Relaxed crystal structures

NBrO3 (Cm), relaxed in r2SCAN+D4:
{"group": "Cm", "cell": {"a": 4.894, "b": 5.793, "c": 6.294, "beta": 109.13}, "sites": [["N", "2a", 0, 0, 0], ["Br", "2a", 0.2547, 0, 0.4626], ["O", "2a", 0.2468, 0, 0.0087], ["O", "2a", 0.7795, 0, 0.8437], ["O", "2a", 0.9342, 0, 0.2101]]}

N2BrCl (R3m), relaxed in r2SCAN+D4:
{"group": "R3m", "cell": {"a": 6.593, "c": 9.311}, "sites": [["Br", "3a", 0, 0, 0], ["Cl", "3a", 0, 0, 0.7692], ["N", "3a", 0, 0, 0.3157], ["N", "3a", 0, 0, 0.4331]]}

N2BrCl (Pmma), relaxed in r2SCAN+D4:
{"group": "Pmma", "cell": {"a": 7.562, "b": 6.387, "c": 4.736}, "sites": [["Br", "2a", 0, 0, 0], ["Cl", "2e", 0.25, 0, 0.3108], ["N", "2f", 0.25, 0.5, 0.6551], ["N", "2f", 0.25, 0.5, 0.886]]}

NBrO3 (C2), relaxed in r2SCAN+D4:
{"group": "C2", "cell": {"a": 5.803, "b": 4.976, "c": 5.973, "beta": 106.22}, "sites": [["N", "2a", 0, 0, 0], ["O", "2a", 0, 0.2401, 0], ["O", "4c", 0.064, 0.8486, 0.1828], ["Br", "2b", 0, 0.9249, 0.5]]}

NBrCl2 (Pmm2), relaxed in r2SCAN+D4:
{"group": "Pmm2", "cell": {"a": 7.683, "b": 8.014, "c": 4.474}, "sites": [["Br", "2e", 0.2523, 0, 0], ["Cl", "1a", 0, 0, 0.3229], ["Cl", "1c", 0.5, 0, 0.6826], ["Cl", "2g", 0, 0.3746, 0.4398], ["N", "2h", 0.5, 0.4318, 0.1152]]}

N3Br (Pmc21), relaxed in r2SCAN+D4:
{"group": "Pmc2_1", "cell": {"a": 3.933, "b": 6.63, "c": 7.769}, "sites": [["Br", "2a", 0, 0.0197, 0.04], ["N", "2a", 0, 0.1469, 0.2662], ["N", "2a", 0, 0.3319, 0.2605], ["N", "2a", 0, 0.5029, 0.2675]]}

N3Br (Pmc21), relaxed in vdW-DF2:
{"group": "Pmc2_1", "cell": {"a": 3.883, "b": 6.349, "c": 8.202}, "sites": [["Br", "2a", 0, 0.0244, 0.04], ["N", "2a", 0, 0.1552, 0.2648], ["N", "2a", 0, 0.3507, 0.2594], ["N", "2a", 0, 0.5316, 0.2669]]}

N3Br (Pm), relaxed in r2SCAN:
{"group": "Pm", "cell": {"a": 6.453, "b": 4.192, "c": 3.964, "beta": 90.43}, "sites": [["Br", "1a", 0.249, 0, 0.846], ["N", "1a", -0.0159, 0, 0.0567], ["N", "1a", 0.8428, 0, 0.8461], ["N", "1a", 0.6969, 0, 0.6845]]}

N2BrCl (Pmma), relaxed in r2SCAN+D4:
{"group": "Pmma", "cell": {"a": 7.519, "b": 3.979, "c": 8.312}, "sites": [["Br", "2a", 0, 0, 0], ["Cl", "2e", 0.25, 0, 0.1783], ["N", "2f", 0.25, 0.5, 0.6884], ["N", "2f", 0.25, 0.5, 0.5568]]}

N2BrCl (Imma), relaxed in r2SCAN+D4:
{"group": "Imma", "cell": {"a": 6.475, "b": 7.526, "c": 9.586}, "sites": [["Br", "4a", 0, 0, 0], ["Cl", "4e", 0, 0.25, 0.1544], ["N", "4e", 0, 0.25, 0.6493], ["N", "4e", 0, 0.25, 0.5353]]}
